Relaxed structures: I4/mmm Tb2O2Te(101) on P63/mmc WSe2(0001)

3 cells of Tb2O2Te(101) on 8 of WSe2(0001), with [1-1-1] along [11-20]; the film is strained by +1.6% and −3.1% in the plane and +0.8% along its normal. The learned potential PET-MAD placed the film on the substrate, for up to three pairs of terminations. DFT then relaxed up to 6 Å on each side of the interface, with the rest of the substrate held and the rest of the film rigid, and the same atoms of each slab alone.

The interface (36 O, 64 Se, 36 Tb, 18 Te and 32 W atoms), relaxed in r2SCAN+rVV10:
186
Lattice="-6.5986 0 0 3.2993 -11.4292 0 0 0 60.48" pbc="T T F"
Se -1.643 -10.484 6.853
Se 1.656 -10.484 6.853
Se -3.293 -7.626 6.853
Se 0.006 -7.626 6.853
Se -4.942 -4.769 6.853
Se -1.643 -4.769 6.853
Se -3.293 -1.912 6.853
Se 0.006 -1.912 6.853
W -3.296 -9.531 8.516
W 0.004 -9.531 8.516
W -1.646 -6.674 8.516
W 1.653 -6.674 8.516
W -3.296 -3.817 8.516
W 0.004 -3.817 8.516
W -4.945 -0.959 8.516
W -1.646 -0.959 8.516
Se -1.646 -10.484 10.177
Se 1.654 -10.484 10.177
Se -3.296 -7.627 10.177
Se 0.004 -7.627 10.177
Se -4.945 -4.769 10.177
Se -1.646 -4.769 10.177
Se -3.296 -1.912 10.177
Se 0.004 -1.912 10.177
Se -3.299 -9.524 13.493
Se 0 -9.524 13.493
Se -1.65 -6.667 13.493
Se 1.65 -6.667 13.493
Se -3.299 -3.81 13.493
Se 0 -3.81 13.493
Se -4.949 -0.952 13.493
Se -1.65 -0.952 13.493
W -1.65 -10.477 15.159
W 1.65 -10.477 15.159
W -3.299 -7.619 15.159
W 0 -7.619 15.159
W -4.949 -4.762 15.159
W -1.65 -4.762 15.159
W -3.299 -1.905 15.159
W 0 -1.905 15.159
Se -3.299 -9.524 16.825
Se 0 -9.524 16.825
Se -1.65 -6.667 16.825
Se 1.65 -6.667 16.825
Se -3.299 -3.81 16.825
Se 0 -3.81 16.825
Se -4.949 -0.952 16.825
Se -1.65 -0.952 16.825
Se -1.65 -10.477 20.034
Se 1.65 -10.477 20.034
Se -3.299 -7.619 20.034
Se 0 -7.619 20.034
Se -4.949 -4.762 20.034
Se -1.65 -4.762 20.034
Se -3.299 -1.905 20.034
Se 0 -1.905 20.034
W -3.299 -9.524 21.701
W 0 -9.524 21.701
W -1.65 -6.667 21.701
W 1.65 -6.667 21.701
W -3.299 -3.81 21.701
W 0 -3.81 21.701
W -4.949 -0.952 21.701
W -1.65 -0.952 21.701
Se -1.65 -10.477 23.367
Se 1.65 -10.477 23.367
Se -3.299 -7.619 23.367
Se 0 -7.619 23.367
Se -4.949 -4.762 23.367
Se -1.65 -4.762 23.367
Se -3.299 -1.905 23.367
Se 0 -1.905 23.367
Se 0.008 -9.544 26.646
Se -1.646 -6.676 26.622
Se 1.65 -6.678 26.638
Se -3.289 -3.811 26.631
Se 0.003 -3.813 26.638
Se -3.282 -9.543 26.658
Se -4.929 -0.964 26.659
Se -1.639 -0.963 26.656
W -1.624 -10.494 28.333
W 1.653 -10.485 28.319
W -3.28 -7.614 28.3
W -0.016 -7.632 28.302
W -4.935 -4.757 28.292
W -1.653 -4.78 28.301
W -3.285 -1.932 28.328
W 0.016 -1.915 28.313
Se 1.641 -6.675 29.937
Se -3.28 -9.513 29.958
Se 0.014 -9.521 30.004
Se -1.647 -6.672 29.996
Se -3.285 -3.837 29.996
Se -0.006 -3.837 29.967
Se -4.926 -0.972 29.999
Se -1.637 -0.965 29.989
Tb 1.179 -5.489 32.833
Tb 0.069 -1.693 32.803
O -2.902 -10.954 32.908
Tb 2.236 -9.307 32.855
O -3.967 -7.149 32.932
O -5.058 -3.322 32.904
Te -0.492 -8.079 33.826
Te -1.586 -4.291 33.79
Te -2.698 -0.475 33.841
O -5.921 -1.508 34.833
O -3.705 -9.123 34.863
O -4.8 -5.304 34.853
Tb -2.176 -10.746 35.015
Tb -3.263 -6.928 35.033
Tb -4.367 -3.109 35.023
Tb 1.358 -9.566 36.411
Tb 0.265 -5.752 36.405
Tb -0.839 -1.944 36.404
O 2.925 -11.178 36.681
O 1.823 -7.364 36.683
O 0.725 -3.552 36.678
Te -1.464 -8.379 37.635
Te -2.563 -4.568 37.623
Te -3.668 -0.762 37.637
O 1.862 -9.427 38.56
O 0.762 -5.618 38.56
O -0.337 -1.808 38.56
Tb -3.223 -11.027 38.878
Tb -4.322 -7.217 38.878
Tb -5.422 -3.408 38.878
Tb 0.351 -9.912 40.127
Tb -0.749 -6.102 40.127
Tb -1.849 -2.293 40.127
O 0.763 -7.704 40.443
O -0.336 -3.894 40.443
O -1.436 -0.084 40.443
Te -2.533 -8.737 41.382
Te -3.632 -4.927 41.382
Te -4.732 -1.117 41.382
O 0.77 -9.771 42.325
O -0.329 -5.961 42.325
O -1.429 -2.152 42.325
Tb 2.284 -11.371 42.643
Tb 1.184 -7.561 42.643
Tb 0.085 -3.751 42.643
Tb -0.741 -10.256 43.892
Tb -1.841 -6.446 43.892
Tb -2.941 -2.637 43.892
O -0.329 -8.047 44.208
O -1.428 -4.238 44.208
O -2.528 -0.428 44.208
Te -3.625 -9.081 45.147
Te -4.724 -5.271 45.147
Te -5.824 -1.461 45.147
O -0.322 -10.115 46.091
O -1.421 -6.305 46.091
O -2.521 -2.496 46.091
Tb 0.093 -7.905 46.408
Tb -1.007 -4.095 46.408
Tb -2.107 -0.285 46.408
Tb -1.833 -10.6 47.658
Tb -2.933 -6.79 47.658
Tb -4.033 -2.98 47.658
O -1.42 -8.391 47.973
O -2.52 -4.582 47.973
O -3.62 -0.772 47.973
Te 1.882 -9.424 48.912
Te 0.782 -5.615 48.912
Te -0.318 -1.805 48.912
O -1.399 -10.456 49.844
O -2.499 -6.646 49.844
O -3.599 -2.836 49.844
Tb -0.933 -8.256 50.103
Tb -2.033 -4.446 50.103
Tb -3.133 -0.636 50.103
Tb -2.891 -10.888 51.481
Tb -3.991 -7.079 51.481
Tb -5.09 -3.269 51.481
O -2.462 -8.698 51.662
O -3.562 -4.888 51.662
O -4.662 -1.078 51.662
Te 0.933 -9.719 52.689
Te -0.167 -5.91 52.689
Te -1.266 -2.1 52.689
O -2.155 -10.671 53.63
Tb -1.815 -8.509 53.642
O -3.255 -6.861 53.63
Tb -2.915 -4.699 53.642
O -4.355 -3.051 53.63
Tb -4.014 -0.889 53.642

The strained slab of I4/mmm Tb2O2Te(101) alone (36 O, 36 Tb and 18 Te atoms), relaxed in r2SCAN+rVV10:
90
Lattice="-6.5986 0 0 3.2993 -11.4292 0 0 0 34.56" pbc="T T F"
O -2.927 -10.966 6.892
Tb 2.216 -9.323 6.875
O -4.027 -7.157 6.892
Tb 1.117 -5.513 6.875
O -5.126 -3.346 6.892
Tb 0.016 -1.704 6.875
Te -0.512 -8.111 7.831
Te -1.613 -4.302 7.83
Te -2.712 -0.492 7.83
O -3.729 -9.129 8.86
O -4.829 -5.319 8.86
O -5.929 -1.509 8.86
Tb -2.186 -10.744 9.029
Tb -3.285 -6.934 9.028
Tb -4.385 -3.124 9.029
Tb 1.333 -9.571 10.424
Tb 0.233 -5.761 10.423
Tb -0.867 -1.952 10.424
O 2.907 -11.179 10.687
O 1.807 -7.369 10.687
O 0.708 -3.559 10.687
Te -1.489 -8.38 11.635
Te -2.588 -4.57 11.633
Te -3.688 -0.76 11.634
O 1.844 -9.432 12.572
O 0.745 -5.622 12.572
O -0.355 -1.812 12.572
Tb -3.24 -11.031 12.89
Tb -4.34 -7.222 12.89
Tb -5.44 -3.412 12.89
Tb 0.333 -9.917 14.139
Tb -0.767 -6.107 14.139
Tb -1.867 -2.297 14.139
O 0.745 -7.708 14.455
O -0.354 -3.898 14.455
O -1.454 -0.088 14.455
Te -2.551 -8.741 15.394
Te -3.65 -4.931 15.394
Te -4.75 -1.122 15.394
O 0.753 -9.776 16.337
O -0.347 -5.966 16.337
O -1.447 -2.156 16.337
Tb 2.266 -11.375 16.655
Tb 1.166 -7.566 16.655
Tb 0.067 -3.756 16.655
Tb -0.759 -10.261 17.904
Tb -1.859 -6.451 17.904
Tb -2.959 -2.641 17.904
O -0.346 -8.052 18.22
O -1.446 -4.242 18.22
O -2.546 -0.432 18.22
Te -3.643 -9.085 19.159
Te -4.742 -5.275 19.159
Te -5.842 -1.465 19.159
O -0.339 -10.12 20.103
O -1.439 -6.31 20.103
O -2.539 -2.5 20.103
Tb 0.075 -7.909 20.42
Tb -1.025 -4.1 20.42
Tb -2.125 -0.29 20.42
Tb -1.851 -10.604 21.67
Tb -2.951 -6.795 21.67
Tb -4.051 -2.985 21.67
O -1.438 -8.396 21.985
O -2.538 -4.586 21.985
O -3.638 -0.776 21.985
Te 1.864 -9.429 22.924
Te 0.764 -5.619 22.924
Te -0.335 -1.809 22.924
O -1.417 -10.46 23.856
O -2.517 -6.65 23.856
O -3.617 -2.841 23.856
Tb -0.951 -8.26 24.116
Tb -2.051 -4.45 24.116
Tb -3.151 -0.641 24.116
Tb -2.909 -10.893 25.494
Tb -4.009 -7.083 25.494
Tb -5.108 -3.273 25.494
O -2.48 -8.702 25.674
O -3.58 -4.893 25.674
O -4.68 -1.083 25.674
Te 0.915 -9.724 26.701
Te -0.184 -5.914 26.701
Te -1.284 -2.104 26.701
O -2.173 -10.675 27.642
O -3.273 -6.865 27.642
O -4.373 -3.055 27.642
Tb -1.833 -8.513 27.654
Tb -2.933 -4.703 27.654
Tb -4.032 -0.894 27.654
